Relaxed structures: Pn-3m SiC2N4(100) on F-43m BeS(100)

1 cell of SiC2N4(100) on 4 of BeS(100), with [001] along [01-1]; the film is strained by +3.6% and +3.6% in the plane and −6.8% along its normal. The learned potential PET-MAD placed the film on the substrate, for up to three pairs of terminations. DFT then relaxed up to 6 Å on each side of the interface, with the rest of the substrate held and the rest of the film rigid, and the same atoms of each slab alone.

The interface (32 Be, 12 C, 24 N, 32 S and 6 Si atoms), relaxed in r2SCAN+rVV10:
106
Lattice="0 6.8798 0 -6.8798 0 0 0 0 51.2" pbc="T T F"
S -3.443 1.724 6.779
S -0.003 5.164 6.779
Be -4.734 1.718 8.203
Be -2.154 1.718 8.204
Be -5.594 5.158 8.204
Be -1.294 5.158 8.203
S -5.16 3.438 9.296
S -1.725 3.438 9.297
S -5.164 6.878 9.297
S -1.72 6.878 9.296
Be -0.003 0.022 10.523
Be -0.002 3.415 10.518
Be -3.442 3.462 10.523
Be -3.442 6.855 10.518
S -3.44 1.717 11.715
S 0 1.721 11.738
S -3.44 5.16 11.738
S 0 5.157 11.715
Be -5.16 1.72 12.935
Be -1.72 1.72 12.935
Be -5.16 5.16 12.935
Be -1.72 5.16 12.935
S -5.16 0 14.152
S -1.72 0 14.152
S -5.16 3.44 14.152
S -1.72 3.44 14.152
Be -3.44 0 15.368
Be 0 0 15.368
Be -3.44 3.44 15.368
Be 0 3.44 15.368
S -3.44 1.72 16.584
S 0 1.72 16.584
S -3.44 5.16 16.584
S 0 5.16 16.584
Be -5.16 1.72 17.8
Be -1.72 1.72 17.8
Be -5.16 5.16 17.8
Be -1.72 5.16 17.8
S -5.16 0 19.017
S -1.72 0 19.017
S -5.16 3.44 19.017
S -1.72 3.44 19.017
Be -3.44 0 20.233
Be 0 0 20.233
Be -3.44 3.44 20.233
Be 0 3.44 20.233
S -3.441 1.716 21.439
S -0.004 1.713 21.437
S -6.879 5.166 21.449
S -3.438 5.163 21.451
Be -5.158 1.708 22.64
Be -1.729 1.706 22.65
Be -5.163 5.17 22.665
Be -1.713 5.172 22.667
S -5.151 0.004 23.896
S -5.164 3.432 23.851
S -1.713 3.439 23.856
S -1.741 6.876 23.91
Be -0.002 0.447 24.939
Be -6.876 2.998 24.933
Be -3.441 3.295 25.064
Be -3.461 0.225 25.214
N -3.406 1.737 25.936
S -3.445 5.118 26.249
S -6.859 1.728 26.389
C -3.318 2.185 27.076
N -3.231 2.768 28.135
Si -3.749 4.418 28.24
N -5.364 4.421 28.775
C -6.021 3.485 29.205
N -2.788 5.286 29.313
C -2.219 6.346 29.477
N -1.655 0.511 29.645
N -6.694 2.579 29.603
Si -0.726 1.564 30.584
N -6.618 0.595 31.533
N -1.693 2.546 31.537
C -2.434 3.292 32.125
C -5.874 6.732 32.121
N -3.176 4.037 32.714
N -5.131 5.988 32.709
Si -4.154 5.013 33.67
N -5.132 4.036 34.626
N -3.18 5.991 34.63
C -5.876 3.294 35.217
C -2.435 6.734 35.216
N -1.689 0.598 35.8
N -6.618 2.551 35.806
Si -0.715 1.573 36.764
N -6.618 0.595 37.721
N -1.693 2.546 37.724
C -2.434 3.292 38.313
C -5.874 6.732 38.309
N -3.176 4.037 38.901
N -5.131 5.988 38.896
Si -4.163 5 39.821
N -5.147 4.017 40.776
N -3.216 6.016 40.81
C -2.247 6.678 40.998
N -1.307 0.573 41.133
C -5.495 2.955 41.202
N -5.841 1.89 41.679
Si -6.718 0.515 41.932
N -6.347 6.13 42.838
C -5.386 5.862 43.668
N -4.571 5.545 44.446

The strained slab of Pn-3m SiC2N4(100) alone (12 C, 24 N and 6 Si atoms), relaxed in r2SCAN+rVV10:
42
Lattice="0 6.8798 0 -6.8798 0 0 0 0 30.24" pbc="T T F"
N -2.946 2.983 6.744
N -4.165 0.832 6.773
C -3.625 1.871 6.75
Si -3.326 4.287 7.608
N -2.208 5.473 7.792
C -1.851 6.571 8.164
N -1.416 0.756 8.5
N -4.7 4.379 8.564
C -5.582 3.548 8.76
N -6.483 2.803 8.99
Si -0.613 1.643 9.687
N -6.633 0.551 10.624
N -1.708 2.502 10.628
C -2.449 3.248 11.216
C -5.889 6.688 11.212
N -3.191 3.992 11.804
N -5.146 5.944 11.8
Si -4.17 4.969 12.761
N -5.148 3.992 13.717
N -3.196 5.946 13.721
C -5.891 3.25 14.307
C -2.451 6.69 14.307
N -1.704 0.554 14.891
N -6.633 2.507 14.897
Si -0.73 1.529 15.854
N -6.633 0.551 16.811
N -1.708 2.502 16.815
C -2.449 3.248 17.404
C -5.889 6.688 17.4
N -3.191 3.992 17.992
N -5.146 5.944 17.987
Si -4.178 4.955 18.912
N -5.162 3.972 19.867
N -3.231 5.972 19.901
C -2.262 6.633 20.088
N -1.322 0.529 20.224
C -5.51 2.911 20.293
N -5.856 1.846 20.77
Si -6.733 0.471 21.023
N -6.362 6.085 21.928
C -5.401 5.817 22.759
N -4.587 5.501 23.537

The interface (32 Be, 12 C, 24 N, 32 S and 6 Si atoms), relaxed in r2SCAN+rVV10:
106
Lattice="0 6.8798 0 -6.8798 0 0 0 0 50.4" pbc="T T F"
Be 0 0.002 7.036
Be -3.439 3.442 7.036
S -3.439 1.583 7.202
S -0.003 1.859 7.201
S 0 5.022 7.202
S -3.442 5.299 7.201
Be -5.161 1.719 8.453
Be -1.719 1.717 8.454
Be -5.159 5.156 8.454
Be -1.721 5.159 8.453
S -5.154 3.439 9.678
S -1.726 3.438 9.678
S -5.165 6.878 9.678
S -1.714 6.878 9.678
Be -3.439 0 10.887
Be 0 0 10.896
Be -3.44 3.44 10.896
Be 0 3.44 10.887
S -3.44 1.72 12.091
S 0 1.72 12.091
S -3.44 5.16 12.091
S 0 5.16 12.091
Be -5.16 1.72 13.307
Be -1.72 1.72 13.307
Be -5.16 5.16 13.307
Be -1.72 5.16 13.307
S -5.16 0 14.523
S -1.72 0 14.523
S -5.16 3.44 14.523
S -1.72 3.44 14.523
Be -3.44 0 15.74
Be 0 0 15.74
Be -3.44 3.44 15.74
Be 0 3.44 15.74
S -3.44 1.72 16.956
S 0 1.72 16.956
S -3.44 5.16 16.956
S 0 5.16 16.956
Be -5.16 1.72 18.172
Be -1.72 1.72 18.172
Be -5.16 5.16 18.172
Be -1.72 5.16 18.172
S -5.16 0 19.388
S -1.72 0 19.388
S -5.16 3.44 19.388
S -1.72 3.44 19.388
Be -3.425 0.034 20.601
Be -0.007 0.033 20.602
Be -6.873 3.431 20.603
Be -3.441 3.428 20.607
S -0.028 1.73 21.85
S -6.82 5.188 21.793
S -3.432 5.192 21.8
S -3.42 1.724 21.855
Be -1.678 4.892 22.778
Be -5.175 1.718 23.066
Be -1.721 1.971 23.107
Be -5.101 5.119 23.116
S -5.019 3.382 24.261
S -1.749 3.646 24.291
S -5.332 6.863 24.268
S -1.817 0.458 24.733
Be -6.769 3.842 25.015
Be -3.72 0.181 25.309
N -6.756 4.67 26.358
Si -1.731 0.733 26.858
N -3.428 0.145 27.014
C -0.281 5.598 26.956
N -1.491 2.263 27.579
N -0.653 6.584 27.633
C -3.943 6.109 27.696
C -0.524 2.717 28.168
N -4.451 5.208 28.269
N -6.473 3.176 28.783
Si -5.377 4.293 29.409
N -4.24 3.472 30.321
N -6.195 5.422 30.325
C -3.497 2.729 30.909
C -0.056 6.168 30.913
N -0.798 0.033 31.502
N -2.754 1.985 31.497
Si -1.777 1.01 32.458
N -2.755 0.033 33.414
N -0.803 1.987 33.419
C -0.058 2.731 34.005
C -3.498 6.17 34.005
N -6.191 3.474 34.588
N -4.241 5.427 34.595
Si -5.217 4.449 35.552
N -4.24 3.472 36.509
N -6.195 5.422 36.513
C -3.497 2.729 37.097
C -0.056 6.168 37.101
N -0.798 0.033 37.689
N -2.754 1.985 37.685
Si -1.786 0.996 38.609
N -2.77 0.013 39.564
N -0.839 2.013 39.598
C -6.75 2.674 39.786
N -5.809 3.45 39.921
C -3.117 5.832 39.99
N -3.464 4.766 40.467
Si -4.341 3.392 40.72
N -3.97 2.126 41.626
C -3.008 1.858 42.456
N -2.194 1.542 43.235
